Relaxed structures: P3121 Te(10-10) on P4/nmm PrOI(001)

4 cells of Te(10-10) on 6 of PrOI(001), with [0001] along [110]; the film is strained by −2.5% and −2.5% in the plane and +3.7% along its normal. The learned potential PET-MAD placed the film on the substrate, for up to three pairs of terminations. DFT then relaxed up to 6 Å on each side of the interface, with the rest of the substrate held and the rest of the film rigid, and the same atoms of each slab alone.

The interface (I24O24Pr24Te72), relaxed in r2SCAN+rVV10:
144
Lattice="4.1046 4.1046 0 -12.3139 12.3139 0 0 0 56" pbc="T T F"
I -2.05 4.103 7.339
I 2.054 4.103 7.339
I -6.155 8.208 7.339
I -2.05 8.208 7.339
I -10.259 12.312 7.339
I -6.155 12.312 7.339
Pr 0.004 2.047 9.276
Pr -4.101 6.152 9.276
Pr 0.004 6.152 9.276
Pr -8.206 10.256 9.276
Pr -4.101 10.256 9.276
Pr -8.206 14.361 9.276
O -2.049 2.049 10.483
O -4.1 4.103 10.484
O 0.004 4.103 10.484
O -6.154 6.154 10.483
O -2.05 6.154 10.483
O -8.205 8.208 10.484
O -4.1 8.208 10.484
O -10.259 10.258 10.483
O -6.154 10.258 10.483
O -12.31 12.313 10.484
O -8.205 12.313 10.484
O -10.259 14.363 10.483
Pr -2.052 4.105 11.701
Pr 2.052 4.105 11.701
Pr -6.157 8.209 11.701
Pr -2.052 8.209 11.701
Pr -10.262 12.314 11.701
Pr -6.157 12.314 11.701
I 0 2.052 13.58
I -4.105 6.157 13.58
I 0 6.157 13.58
I -8.209 10.262 13.58
I -4.105 10.262 13.58
I -8.209 14.366 13.58
I -2.052 4.105 16.701
I 2.052 4.105 16.701
I -6.157 8.209 16.701
I -2.052 8.209 16.701
I -10.262 12.314 16.701
I -6.157 12.314 16.701
Pr 0 2.052 18.58
Pr -4.105 6.157 18.58
Pr 0 6.157 18.58
Pr -8.209 10.262 18.58
Pr -4.105 10.262 18.58
Pr -8.209 14.366 18.58
O 2.052 2.049 19.765
O -4.106 4.106 19.762
O -0.001 4.104 19.762
O 4.104 4.102 19.763
O -6.156 6.156 19.763
O -2.053 6.159 19.765
O 2.052 6.156 19.758
O -4.103 8.209 19.766
O -6.157 10.261 19.762
O -8.212 12.313 19.764
O -4.105 12.313 19.758
O -6.159 14.365 19.762
Pr -2.055 4.105 20.942
Pr 2.051 4.103 20.941
Pr -6.157 8.208 20.941
Pr -2.051 8.21 20.947
Pr -10.263 12.311 20.945
Pr -6.158 12.313 20.942
I -0.03 2.036 22.813
I -4.106 6.159 22.848
I 0.018 6.165 22.836
I -8.22 10.233 22.811
I -4.096 10.286 22.84
I -8.214 14.356 22.863
Te -2.005 5.445 26.331
Te -5.04 8.494 26.29
Te -8.067 11.658 26.318
Te 1.146 2.437 26.352
Te -2.139 2.802 27.301
Te -5.235 5.879 27.307
Te -8.283 9.017 27.283
Te -11.341 12.095 27.29
Te -3.789 9.911 28.343
Te 2.451 3.769 28.416
Te -0.68 6.806 28.373
Te -6.812 13.03 28.389
Te -0.58 3.873 30.304
Te -3.668 6.957 30.309
Te -6.749 10.04 30.313
Te -9.816 13.113 30.307
Te -0.735 1.231 31.353
Te -3.813 4.31 31.353
Te -6.892 7.388 31.353
Te -9.97 10.467 31.353
Te 0.749 5.218 32.41
Te -2.33 8.297 32.41
Te -5.408 11.375 32.41
Te -8.487 14.454 32.41
Te 0.919 2.326 34.313
Te -2.16 5.404 34.313
Te -5.238 8.483 34.313
Te -8.317 11.562 34.313
Te -2.274 2.771 35.364
Te -5.353 5.849 35.364
Te -8.431 8.928 35.364
Te -11.509 12.006 35.364
Te 2.288 3.679 36.421
Te -0.79 6.757 36.421
Te -3.869 9.836 36.421
Te -6.947 12.914 36.421
Te -0.62 3.865 38.325
Te -3.699 6.944 38.325
Te -6.777 10.022 38.325
Te -9.856 13.101 38.325
Te -0.735 1.231 39.376
Te -3.813 4.31 39.376
Te -6.892 7.388 39.376
Te -9.97 10.467 39.376
Te 0.749 5.218 40.432
Te -2.33 8.297 40.432
Te -5.408 11.375 40.432
Te -8.487 14.454 40.432
Te 0.919 2.326 42.336
Te -2.16 5.404 42.336
Te -5.238 8.483 42.336
Te -8.317 11.562 42.336
Te -2.274 2.771 43.387
Te -5.353 5.849 43.387
Te -8.431 8.928 43.387
Te -11.509 12.006 43.387
Te 2.268 3.638 44.442
Te -0.811 6.717 44.442
Te -3.889 9.795 44.442
Te -6.967 12.874 44.442
Te -0.765 3.68 46.451
Te -3.843 6.758 46.451
Te -6.922 9.836 46.451
Te -10 12.915 46.451
Te -0.898 1.052 47.579
Te -3.977 4.13 47.579
Te -7.055 7.209 47.579
Te -10.134 10.287 47.579
Te 0.589 4.967 48.547
Te -2.49 8.045 48.547
Te -5.568 11.124 48.547
Te -8.647 14.202 48.547

The strained slab of P3121 Te(10-10) alone (Te72), relaxed in r2SCAN+rVV10:
72
Lattice="4.1046 4.1046 0 -12.3139 12.3139 0 0 0 35.84" pbc="T T F"
Te 1.084 2.407 6.806
Te -1.994 5.487 6.806
Te -5.073 8.564 6.806
Te -8.151 11.643 6.806
Te -2.167 2.855 7.79
Te -5.246 5.931 7.789
Te -8.324 9.011 7.791
Te -11.403 12.089 7.788
Te 2.377 3.765 8.866
Te -0.7 6.842 8.868
Te -3.78 9.921 8.867
Te -6.858 13 8.868
Te -0.64 3.85 10.855
Te -3.718 6.928 10.855
Te -6.797 10.006 10.855
Te -9.875 13.085 10.855
Te -0.804 1.201 11.902
Te -3.882 4.28 11.902
Te -6.961 7.358 11.902
Te -10.039 10.437 11.902
Te 0.68 5.188 12.959
Te -2.398 8.267 12.959
Te -5.477 11.345 12.959
Te -8.555 14.424 12.959
Te 0.85 2.296 14.863
Te -2.228 5.374 14.863
Te -5.307 8.453 14.863
Te -8.385 11.531 14.863
Te -2.343 2.741 15.914
Te -5.421 5.819 15.914
Te -8.5 8.898 15.914
Te -11.578 11.976 15.914
Te 2.219 3.649 16.97
Te -0.859 6.727 16.97
Te -3.938 9.806 16.97
Te -7.016 12.884 16.97
Te -0.689 3.835 18.874
Te -3.768 6.914 18.874
Te -6.846 9.992 18.874
Te -9.925 13.071 18.874
Te -0.804 1.201 19.925
Te -3.882 4.28 19.925
Te -6.961 7.358 19.925
Te -10.039 10.437 19.925
Te 0.68 5.188 20.982
Te -2.398 8.267 20.982
Te -5.477 11.345 20.982
Te -8.555 14.424 20.982
Te 0.85 2.296 22.885
Te -2.228 5.374 22.885
Te -5.307 8.453 22.885
Te -8.385 11.531 22.885
Te -2.343 2.741 23.936
Te -5.421 5.819 23.936
Te -8.5 8.898 23.936
Te -11.578 11.976 23.936
Te 2.199 3.608 24.992
Te -0.879 6.687 24.992
Te -3.958 9.765 24.992
Te -7.036 12.844 24.992
Te -0.834 3.649 27
Te -3.912 6.728 27
Te -6.991 9.806 27
Te -10.069 12.885 27
Te -0.967 1.022 28.128
Te -4.046 4.1 28.128
Te -7.124 7.178 28.128
Te -10.203 10.257 28.128
Te 0.52 4.937 29.096
Te -2.559 8.015 29.096
Te -5.637 11.094 29.096
Te -8.716 14.172 29.096
